Relaxed structures: Fm-3m Al(111) on Pnma GdAlO3(100)

11 cells of Al(111) on 2 of GdAlO3(100), with [2-31] along [010]; the film is strained by +4.4% and −1.9% in the plane and −0.7% along its normal. The learned potential PET-MAD placed the film on the substrate, for up to three pairs of terminations. DFT then relaxed up to 6 Å on each side of the interface, with the rest of the substrate held and the rest of the film rigid, and the same atoms of each slab alone.

The interface (Al94Gd28O84), relaxed in r2SCAN+rVV10:
206
Lattice="0 7.4027 0 -10.4287 0 0 0 0 44.8" pbc="T T F"
O -6.869 0.119 6.731
O -1.654 0.119 6.731
O -6.869 3.584 6.728
O -1.655 3.584 6.728
Gd -7.657 5.554 7.411
Gd -2.443 5.554 7.411
O -9.993 1.851 7.462
O -4.779 1.851 7.462
Al -5.338 0.094 7.729
Al -0.124 0.094 7.729
Al -5.339 3.608 7.728
Al -0.125 3.608 7.728
O -5.447 5.552 7.685
O -0.232 5.552 7.685
Gd -7.784 1.854 7.788
Gd -2.57 1.854 7.788
O -8.92 3.995 8.672
O -3.705 3.995 8.672
O -8.919 7.107 8.673
O -3.705 7.107 8.673
O -6.265 0.312 9.275
O -1.051 0.312 9.275
O -6.267 3.387 9.273
O -1.053 3.387 9.273
Gd -10.316 5.552 10.009
Gd -5.101 5.552 10.009
O -8.257 1.851 10.169
O -3.042 1.851 10.169
Al -7.825 0.015 10.264
Al -2.61 0.015 10.264
Al -7.824 3.687 10.265
Al -2.61 3.687 10.265
O -7.402 5.552 10.346
O -2.187 5.552 10.346
Gd -5.258 1.851 10.57
Gd -0.043 1.851 10.57
O -9.33 4.015 11.383
O -4.116 4.015 11.383
O -9.33 7.088 11.383
O -4.116 7.088 11.383
O -6.751 0.315 11.836
O -1.537 0.315 11.836
O -6.75 3.385 11.834
O -1.536 3.385 11.834
Gd -7.871 5.552 12.7
Gd -2.657 5.552 12.7
O -10.032 1.851 12.834
O -4.817 1.851 12.834
Al -5.214 0 12.916
Al 0 0 12.916
Al -5.214 3.701 12.916
Al 0 3.701 12.916
O -5.611 5.552 12.997
O -0.397 5.552 12.997
Gd -7.772 1.851 13.131
Gd -2.558 1.851 13.131
O -8.94 4.001 14.046
O -3.725 4.001 14.046
O -8.94 7.103 14.046
O -3.725 7.103 14.046
O -6.332 0.3 14.425
O -1.118 0.3 14.425
O -6.332 3.401 14.425
O -1.118 3.401 14.425
Gd -10.379 5.552 15.339
Gd -5.165 5.552 15.339
O -8.218 1.851 15.473
O -3.004 1.851 15.473
Al -7.822 0 15.555
Al -2.607 0 15.555
Al -7.822 3.701 15.555
Al -2.607 3.701 15.555
O -7.425 5.552 15.636
O -2.21 5.552 15.636
Gd -5.264 1.851 15.77
Gd -0.05 1.851 15.77
O -9.311 4.001 16.685
O -4.096 4.001 16.685
O -9.311 7.103 16.685
O -4.096 7.103 16.685
O -6.704 0.3 17.064
O -1.489 0.3 17.064
O -6.704 3.401 17.064
O -1.489 3.401 17.064
Gd -7.871 5.552 17.979
Gd -2.657 5.552 17.979
O -10.032 1.851 18.112
O -4.817 1.851 18.112
Al -5.214 0 18.194
Al 0 0 18.194
Al -5.214 3.701 18.194
Al 0 3.701 18.194
O -5.611 5.552 18.276
O -0.397 5.552 18.276
Gd -7.772 1.851 18.409
Gd -2.558 1.851 18.409
O -8.928 4.001 19.305
O -3.71 3.998 19.307
O -8.926 7.106 19.305
O -3.712 7.104 19.311
O -6.322 0.286 19.731
O -1.104 0.287 19.742
O -6.318 3.41 19.737
O -1.106 3.409 19.743
Gd -5.172 5.55 20.589
Gd -10.378 5.559 20.6
O -2.988 1.847 20.739
O -8.21 1.855 20.723
Al -7.828 0.023 20.841
Al -7.831 3.687 20.834
Al -2.614 3.686 20.841
Al -2.607 0.005 20.855
O -2.214 5.546 20.938
O -7.444 5.553 20.918
Gd -5.268 1.83 21.08
Gd -0.063 1.851 21.104
O -9.338 3.955 21.9
O -4.126 3.961 21.894
O -4.116 7.115 21.9
O -9.339 7.162 21.896
O -6.75 0.313 22.45
O -1.536 0.317 22.479
O -6.761 3.386 22.453
O -1.555 3.395 22.49
Gd -7.85 5.578 23.225
Gd -2.605 5.505 23.264
O -4.897 1.811 23.401
Al -5.183 3.749 23.362
Al -10.377 3.782 23.405
O -5.635 5.541 23.415
O -0.367 5.579 23.381
Al -5.148 7.317 23.396
Al -10.347 7.368 23.423
O -10.121 1.877 23.452
Gd -2.659 1.822 23.902
Gd -7.843 1.9 23.902
O -3.81 3.863 24.52
O -8.952 4.032 24.518
O -3.681 7.079 24.501
O -8.807 7.25 24.469
Al -4.203 3.777 26.31
Al -9.135 4.536 26.285
Al -3.586 6.596 26.287
Al -8.493 7.283 26.289
Al -5.749 0.789 26.608
Al -6.912 3.033 26.646
Al -1.468 4.212 26.585
Al -6.341 5.607 26.63
Al -0.809 6.853 26.597
Al -10.213 2.013 26.732
Al -2.51 1.615 26.895
Al -4.707 5.148 28.839
Al -9.479 6.458 28.84
Al -3.833 0.384 28.895
Al -8.505 1.727 28.886
Al -5.633 2.433 28.886
Al -2.843 3.19 28.936
Al -10.384 3.792 28.869
Al -7.595 4.424 28.878
Al -1.897 5.815 28.863
Al -6.684 7.118 28.912
Al -0.942 1.071 28.978
Al -2.202 0.01 31.16
Al -9.787 0.683 31.16
Al -6.943 1.356 31.16
Al -4.098 2.029 31.16
Al -1.254 2.702 31.16
Al -8.839 3.375 31.16
Al -5.995 4.048 31.16
Al -3.15 4.721 31.16
Al -0.306 5.394 31.16
Al -7.891 6.067 31.16
Al -5.046 6.74 31.16
Al -8.207 0.235 33.441
Al -5.363 0.908 33.441
Al -2.518 1.581 33.441
Al -10.103 2.254 33.441
Al -7.259 2.927 33.441
Al -4.415 3.6 33.441
Al -1.57 4.273 33.441
Al -9.155 4.946 33.441
Al -6.311 5.619 33.441
Al -3.466 6.292 33.441
Al -0.622 6.964 33.441
Al -3.764 0.491 35.715
Al -0.92 1.165 35.715
Al -8.505 1.837 35.715
Al -5.66 2.51 35.715
Al -2.816 3.183 35.715
Al -10.401 3.856 35.715
Al -7.556 4.529 35.715
Al -4.712 5.202 35.715
Al -1.868 5.875 35.715
Al -9.453 6.548 35.715
Al -6.608 7.221 35.715
Al -2.175 0.055 38.018
Al -9.759 0.728 38.018
Al -6.915 1.4 38.018
Al -4.071 2.074 38.018
Al -1.227 2.746 38.018
Al -8.811 3.42 38.018
Al -5.967 4.092 38.018
Al -3.123 4.765 38.018
Al -0.279 5.438 38.018
Al -7.863 6.111 38.018
Al -5.019 6.784 38.018

The strained slab of Fm-3m Al(111) alone (Al66), relaxed in r2SCAN+rVV10:
66
Lattice="0 7.4027 0 -10.4287 0 0 0 0 25.6" pbc="T T F"
Al -8.223 0.101 7.084
Al -5.383 0.772 7.083
Al -2.536 1.448 7.085
Al -10.12 2.12 7.082
Al -7.276 2.793 7.085
Al -4.428 3.463 7.084
Al -1.584 4.139 7.084
Al -9.169 4.812 7.082
Al -6.325 5.482 7.083
Al -3.482 6.157 7.083
Al -0.639 6.832 7.083
Al -3.78 0.345 9.386
Al -0.932 1.018 9.386
Al -8.519 1.69 9.388
Al -5.675 2.365 9.386
Al -2.829 3.037 9.387
Al -10.413 3.71 9.387
Al -7.57 4.383 9.387
Al -4.725 5.056 9.386
Al -1.882 5.729 9.386
Al -9.466 6.402 9.387
Al -6.622 7.075 9.386
Al -9.769 0.608 11.66
Al -6.925 1.28 11.66
Al -4.081 1.953 11.66
Al -1.237 2.626 11.66
Al -8.821 3.299 11.66
Al -5.977 3.972 11.66
Al -3.133 4.645 11.66
Al -0.289 5.318 11.66
Al -7.873 5.991 11.66
Al -5.029 6.664 11.66
Al -2.185 7.337 11.66
Al -8.189 0.159 13.941
Al -5.345 0.832 13.941
Al -2.501 1.505 13.941
Al -10.085 2.178 13.941
Al -7.241 2.851 13.941
Al -4.397 3.524 13.941
Al -1.553 4.197 13.941
Al -9.137 4.87 13.941
Al -6.293 5.543 13.941
Al -3.449 6.216 13.941
Al -0.605 6.889 13.941
Al -3.747 0.416 16.215
Al -0.902 1.089 16.215
Al -8.487 1.761 16.215
Al -5.643 2.434 16.215
Al -2.799 3.107 16.215
Al -10.383 3.78 16.215
Al -7.539 4.453 16.215
Al -4.695 5.126 16.215
Al -1.851 5.799 16.215
Al -9.435 6.472 16.215
Al -6.591 7.145 16.215
Al -9.742 0.652 18.518
Al -6.898 1.325 18.518
Al -4.054 1.998 18.518
Al -1.209 2.671 18.518
Al -8.794 3.344 18.518
Al -5.95 4.016 18.518
Al -3.106 4.689 18.518
Al -0.261 5.362 18.518
Al -7.846 6.035 18.518
Al -5.002 6.708 18.518
Al -2.158 7.381 18.518
